Relaxed structures: Al3Sc(111) on BeAl2O4(100) (olivine structure)

The metal film is strained to fit the substrate, and the learned potential PET-MAD placed it. DFT then relaxed the substrate's upper half and the film's two nearest planes, with the rest of the film rigid.

The substrate's slab alone (48 Al, 24 Be and 96 O atoms), relaxed in r2SCAN+rVV10:
168
Lattice="-5.464 0 0 0 -26.4929 0 0 0 28.7756" pbc="T T F"
O -2.651 -23.162 5.5
O -0.084 -23.163 5.5
Al -4.099 -22.348 5.519
O -2.651 -18.747 5.5
O -0.084 -18.747 5.5
Al -4.099 -17.932 5.519
O -2.651 -14.331 5.5
O -0.084 -14.332 5.5
Al -4.099 -13.517 5.519
O -2.651 -9.916 5.5
O -0.084 -9.916 5.5
Al -4.099 -9.101 5.519
O -2.651 -5.5 5.5
O -0.084 -5.501 5.5
Al -4.099 -4.686 5.519
O -2.651 -1.085 5.5
O -0.084 -1.085 5.5
Al -4.099 -0.271 5.519
Be -1.367 -22.409 6.069
Be -1.367 -17.993 6.069
Be -1.367 -13.578 6.069
Be -1.367 -9.162 6.069
Be -1.367 -4.747 6.069
Be -1.367 -0.331 6.069
O -1.367 -25.323 6.333
O -1.367 -20.908 6.333
O -1.367 -16.492 6.333
O -1.367 -12.077 6.333
O -1.367 -7.661 6.333
O -1.367 -3.246 6.333
O -4.099 -25.343 6.449
O -4.099 -20.928 6.449
O -4.099 -16.512 6.449
O -4.099 -12.097 6.449
O -4.099 -7.681 6.449
O -4.099 -3.266 6.449
Al -2.664 -24.314 7.04
Al -0.07 -24.314 7.04
Al -2.664 -19.898 7.04
Al -0.07 -19.899 7.04
Al -2.664 -15.483 7.04
Al -0.07 -15.483 7.04
Al -2.664 -11.068 7.04
Al -0.07 -11.068 7.04
Al -2.664 -6.652 7.04
Al -0.07 -6.652 7.04
Al -2.664 -2.237 7.04
Al -0.07 -2.237 7.04
O -1.367 -23.171 7.7
O -1.367 -18.755 7.7
O -1.367 -14.34 7.7
O -1.367 -9.924 7.7
O -1.367 -5.509 7.7
O -1.367 -1.093 7.7
O -4.099 -23.315 7.851
O -4.099 -18.9 7.851
O -4.099 -14.484 7.851
O -4.099 -10.069 7.851
O -4.099 -5.653 7.851
O -4.099 -1.238 7.851
Be -4.099 -26.191 8.078
Be -4.099 -21.776 8.078
Be -4.099 -17.36 8.078
Be -4.099 -12.945 8.078
Be -4.099 -8.529 8.078
Be -4.099 -4.114 8.078
O -5.369 -25.404 8.639
O -2.829 -25.404 8.639
O -5.369 -20.989 8.639
O -2.829 -20.989 8.639
O -5.369 -16.573 8.639
O -2.829 -16.573 8.639
O -5.369 -12.158 8.639
O -2.829 -12.158 8.639
O -5.369 -7.742 8.639
O -2.829 -7.742 8.639
O -5.369 -3.327 8.639
O -2.829 -3.327 8.639
Al -1.366 -26.469 9.202
Al -1.366 -22.054 9.202
Al -1.366 -17.638 9.202
Al -1.366 -13.223 9.202
Al -1.366 -8.807 9.202
Al -1.366 -4.392 9.202
Al -4.099 -24.267 9.655
Al -4.099 -19.851 9.655
Al -4.099 -15.436 9.655
Al -4.099 -11.02 9.655
Al -4.099 -6.605 9.655
Al -4.099 -2.189 9.655
O -2.637 -23.198 10.2
O -0.097 -23.198 10.2
O -2.637 -18.783 10.2
O -0.097 -18.783 10.2
O -2.637 -14.367 10.2
O -0.097 -14.367 10.2
O -2.637 -9.952 10.2
O -0.097 -9.952 10.2
O -2.637 -5.536 10.2
O -0.097 -5.537 10.2
O -2.637 -1.121 10.2
O -0.097 -1.121 10.2
Be -1.367 -23.986 10.757
Be -1.367 -19.571 10.757
Be -1.367 -15.155 10.757
Be -1.367 -10.739 10.757
Be -1.367 -6.324 10.757
Be -1.367 -1.909 10.757
O -1.367 -25.525 10.988
O -1.367 -21.109 10.988
O -1.367 -16.694 10.988
O -1.367 -12.278 10.988
O -1.367 -7.863 10.988
O -1.367 -3.447 10.988
O -4.099 -25.384 11.142
O -4.099 -20.968 11.142
O -4.099 -16.553 11.142
O -4.099 -12.137 11.142
O -4.099 -7.722 11.142
O -4.099 -3.306 11.142
Al -5.397 -22.11 11.8
Al -2.801 -22.11 11.8
Al -5.397 -17.695 11.8
Al -2.801 -17.695 11.8
Al -5.397 -13.279 11.8
Al -2.801 -13.279 11.8
Al -5.397 -8.864 11.8
Al -2.801 -8.864 11.8
Al -5.397 -4.448 11.8
Al -2.801 -4.448 11.8
Al -5.397 -0.033 11.8
Al -2.801 -0.033 11.8
O -1.367 -23.138 12.392
O -1.367 -18.722 12.392
O -1.367 -14.307 12.392
O -1.367 -9.891 12.392
O -1.367 -5.476 12.392
O -1.367 -1.06 12.392
O -4.099 -23.12 12.506
O -4.099 -18.704 12.506
O -4.099 -14.289 12.506
O -4.099 -9.873 12.506
O -4.099 -5.458 12.506
O -4.099 -1.042 12.506
Be -4.099 -24.62 12.776
Be -4.099 -20.204 12.776
Be -4.099 -15.789 12.776
Be -4.099 -11.373 12.776
Be -4.099 -6.958 12.776
Be -4.099 -2.542 12.776
O -5.383 -25.374 13.341
O -2.815 -25.374 13.341
Al -1.367 -24.56 13.319
O -5.383 -20.958 13.341
O -2.815 -20.958 13.341
Al -1.367 -20.144 13.319
O -5.383 -16.543 13.341
O -2.815 -16.543 13.341
Al -1.367 -15.729 13.319
O -5.383 -12.127 13.341
O -2.815 -12.127 13.341
Al -1.367 -11.313 13.319
O -5.383 -7.712 13.341
O -2.815 -7.712 13.341
Al -1.367 -6.898 13.319
O -5.383 -3.297 13.341
O -2.815 -3.297 13.341
Al -1.367 -2.482 13.319

The strained film alone (60 Al and 20 Sc atoms), relaxed in r2SCAN+rVV10:
80
Lattice="-5.464 0 0 0 -26.4929 0 0 0 28.7756" pbc="T T F"
Al -3.576 -21.688 15.356
Al -1.39 -16.389 15.356
Al -4.669 -11.091 15.356
Al -2.483 -5.792 15.356
Al -0.297 -0.494 15.356
Al -4.844 -24.22 15.516
Al -0.833 -21.925 15.475
Al -2.658 -18.922 15.516
Al -4.111 -16.626 15.475
Al -0.473 -13.623 15.516
Al -1.926 -11.328 15.475
Al -3.751 -8.325 15.516
Al -5.204 -6.029 15.475
Al -1.565 -3.026 15.516
Al -3.018 -0.73 15.475
Sc -2.091 -24.48 15.564
Sc -5.369 -19.182 15.564
Sc -3.184 -13.883 15.564
Sc -0.998 -8.585 15.564
Sc -4.276 -3.286 15.564
Al -1.714 -26.219 17.839
Al -3.462 -23.36 17.832
Al -4.992 -20.921 17.839
Al -1.276 -18.061 17.832
Al -2.807 -15.622 17.839
Al -4.555 -12.763 17.832
Al -0.621 -10.324 17.839
Al -2.369 -7.464 17.832
Al -3.9 -5.025 17.839
Al -0.184 -2.166 17.832
Sc -4.453 -26.063 17.882
Al -0.715 -23.482 17.89
Sc -2.268 -20.765 17.882
Al -3.994 -18.183 17.89
Sc -0.082 -15.466 17.882
Al -1.808 -12.885 17.89
Sc -3.36 -10.168 17.882
Al -5.087 -7.586 17.89
Sc -1.175 -4.869 17.882
Al -2.901 -2.287 17.89
Al -3.18 -25.177 20.24
Al -0.448 -25.177 20.24
Sc -4.819 -22.528 20.24
Al -2.088 -22.528 20.24
Al -3.727 -19.879 20.24
Al -0.995 -19.879 20.24
Al -5.366 -17.23 20.24
Sc -2.634 -17.23 20.24
Al -4.273 -14.58 20.24
Al -1.541 -14.58 20.24
Al -3.18 -11.931 20.24
Sc -0.448 -11.931 20.24
Al -4.819 -9.282 20.24
Al -2.088 -9.282 20.24
Sc -3.727 -6.632 20.24
Al -0.995 -6.632 20.24
Al -5.366 -3.983 20.24
Al -2.634 -3.983 20.24
Al -4.273 -1.334 20.24
Sc -1.541 -1.334 20.24
Al -4.637 -24.294 22.595
Sc -1.905 -24.294 22.595
Al -3.545 -21.645 22.595
Al -0.813 -21.645 22.595
Sc -5.184 -18.996 22.595
Al -2.452 -18.996 22.595
Al -4.091 -16.346 22.595
Al -1.359 -16.346 22.595
Sc -2.998 -13.697 22.595
Al -0.266 -13.697 22.595
Al -4.637 -11.048 22.595
Al -1.905 -11.048 22.595
Al -3.545 -8.399 22.595
Sc -0.813 -8.399 22.595
Al -5.184 -5.749 22.595
Al -2.452 -5.749 22.595
Sc -4.091 -3.1 22.595
Al -1.359 -3.1 22.595
Al -2.998 -0.451 22.595
Al -0.266 -0.451 22.595
